Relaxed structures: Mg0.125Zn0.875O/Mg0.375Zn0.625O on Mg0.375Zn0.625O(0001)

Each layer is strained to the substrate's lattice, and an alloy is one quasirandom cell.

A superlattice of the two layers (Mg12O48Zn36), relaxed in r2SCAN:
96
Lattice="6.462 0 0 -3.231 5.5963 0 0 0 31.1354" pbc="T T T"
O 1.613 0.935 0.679
O 4.866 0.936 0.679
O 0.008 3.71 0.663
O 3.239 3.731 0.678
Mg 0.008 1.859 1.293
Zn 3.239 1.854 1.291
Zn -1.596 4.663 1.296
Zn 1.611 4.663 1.295
O -0.001 1.884 3.252
O 3.229 1.86 3.275
O -1.605 4.656 3.276
O 1.6 4.657 3.276
Zn 1.596 0.931 3.888
Zn 4.862 0.932 3.887
Mg -0.003 3.727 3.895
Zn 3.227 3.737 3.879
O 1.596 0.919 5.869
O 4.84 0.92 5.869
O -0.014 3.716 5.853
O 3.216 3.718 5.863
Zn -0.014 1.86 6.508
Zn 3.217 1.85 6.478
Zn -1.627 4.646 6.488
Zn 1.597 4.647 6.49
O 3.215 1.846 8.459
O -0.015 1.851 8.484
O -1.63 4.644 8.465
O 1.597 4.644 8.467
Zn 1.606 0.91 9.089
Zn 4.825 0.911 9.089
Zn -0.017 3.72 9.105
Zn 3.215 3.71 9.083
O 1.584 0.927 11.066
O 4.838 0.928 11.066
O -0.022 3.706 11.081
O 3.209 3.72 11.06
Mg -0.02 1.849 11.682
Zn 3.21 1.845 11.673
Zn -1.636 4.658 11.681
Zn 1.591 4.659 11.679
O -0.019 1.889 13.645
O 3.213 1.868 13.653
O -1.624 4.661 13.661
O 1.585 4.663 13.659
Zn 1.587 0.935 14.266
Zn 4.838 0.936 14.271
Mg -0.018 3.74 14.281
Zn 3.209 3.743 14.266
O 1.591 0.933 16.245
O -0.012 3.706 16.241
O 3.215 3.727 16.249
O 4.844 0.931 16.251
Mg -0.012 1.853 16.865
Zn 3.216 1.851 16.859
Zn -1.62 4.662 16.86
Zn 1.592 4.662 16.874
O -0.001 1.887 18.822
O 3.229 1.867 18.843
O -1.606 4.667 18.841
O 1.6 4.664 18.857
Zn 1.598 0.939 19.465
Zn 4.862 0.945 19.465
Mg -0.009 3.732 19.458
Zn 3.235 3.742 19.452
O 1.625 0.941 21.448
O 4.865 0.929 21.448
O 0.026 3.744 21.415
O 3.236 3.746 21.44
Mg 1.624 4.666 22.049
Zn 0.006 1.892 22.073
Zn 3.254 1.879 22.056
Zn -1.591 4.654 22.059
O 3.253 1.874 24.038
O -1.603 4.674 24.039
O 1.651 4.678 24.01
O 0.02 1.862 24.053
Mg 1.649 0.941 24.625
Mg 4.855 0.938 24.631
Zn 0.032 3.749 24.645
Mg 3.25 3.732 24.631
O 1.623 0.954 26.593
O 4.88 0.951 26.597
O 0.022 3.731 26.635
O 3.251 3.741 26.597
Mg 0.02 1.869 27.242
Zn 3.252 1.866 27.233
Zn -1.598 4.688 27.234
Zn 1.64 4.686 27.239
O 0.016 1.9 29.206
O 3.247 1.879 29.213
O -1.59 4.677 29.216
O 1.622 4.676 29.219
Zn 1.621 0.947 29.834
Zn 4.873 0.947 29.835
Mg 0.015 3.753 29.836
Zn 3.247 3.754 29.83

A superlattice of the two layers (Mg11O48Zn37), relaxed in r2SCAN:
96
Lattice="6.462 0 0 -3.231 5.5963 0 0 0 31.1354" pbc="T T T"
O 1.599 4.659 0.643
O -0.002 1.887 0.667
O 3.232 1.868 0.666
O -1.604 4.66 0.667
Zn 1.605 0.932 1.277
Zn 4.855 0.923 1.28
Mg 0.002 3.738 1.287
Zn 3.223 3.747 1.274
O -0.005 3.724 3.246
O 1.604 0.927 3.26
O 4.847 0.925 3.262
O 3.224 3.726 3.257
Zn -0.006 1.869 3.901
Zn 3.226 1.857 3.873
Zn -1.618 4.653 3.884
Zn 1.606 4.653 3.886
O 3.224 1.849 5.855
O -0.006 1.857 5.881
O -1.623 4.647 5.863
O 1.609 4.647 5.865
Zn 1.615 0.914 6.488
Zn 4.834 0.914 6.488
Zn -0.007 3.728 6.506
Zn 3.224 3.711 6.489
O 1.599 0.932 8.467
O 4.85 0.932 8.467
O -0.007 3.714 8.486
O 3.224 3.722 8.469
Zn 3.224 1.846 9.088
Mg -0.007 1.854 9.08
Zn -1.621 4.665 9.092
Zn 1.607 4.666 9.091
O -0.007 1.891 11.043
O 3.226 1.866 11.07
O -1.611 4.662 11.074
O 1.597 4.663 11.074
Zn 1.591 0.939 11.681
Zn 4.859 0.938 11.684
Mg -0.006 3.734 11.696
Zn 3.223 3.742 11.68
O 1.606 0.931 13.662
O 4.843 0.929 13.666
O -0.006 3.73 13.661
O 3.222 3.727 13.667
Zn -0.006 1.863 14.302
Zn 3.223 1.859 14.286
Zn -1.625 4.663 14.293
Zn 1.61 4.662 14.302
O -0.004 1.871 16.273
O 3.224 1.853 16.269
O -1.613 4.652 16.269
O 1.599 4.651 16.283
Zn 1.601 0.919 16.893
Zn 4.85 0.927 16.891
Mg -0.011 3.723 16.876
Zn 3.231 3.725 16.883
O 0.017 3.733 18.832
O 1.615 0.927 18.873
O 4.855 0.917 18.871
O 3.225 3.732 18.866
Zn -0.004 1.883 19.49
Zn 3.244 1.865 19.478
Zn -1.6 4.64 19.48
Mg 1.614 4.654 19.466
O 1.643 4.672 21.422
O 0.008 1.856 21.467
O 3.24 1.866 21.454
O -1.615 4.663 21.454
Mg 1.636 0.932 22.029
Mg 4.843 0.93 22.038
Mg 3.238 3.723 22.042
Zn 0.025 3.745 22.055
O 1.607 0.947 23.991
O 4.866 0.948 23.998
O 0.011 3.731 24.04
O 3.234 3.735 24.004
Mg 0.007 1.867 24.631
Zn 3.234 1.857 24.63
Zn -1.614 4.684 24.631
Zn 1.627 4.687 24.647
O 0.006 1.897 26.588
O 3.234 1.871 26.607
O -1.601 4.672 26.61
O 1.611 4.671 26.628
Zn 1.603 0.944 27.227
Zn 4.868 0.953 27.228
Mg 0 3.741 27.228
Zn 3.242 3.743 27.222
O 1.621 0.944 29.204
O 4.86 0.937 29.205
O 3.233 3.747 29.205
O 0.028 3.756 29.19
Zn 0.003 1.891 29.827
Zn 3.247 1.878 29.816
Zn -1.602 4.664 29.821
Mg 1.632 4.68 29.816
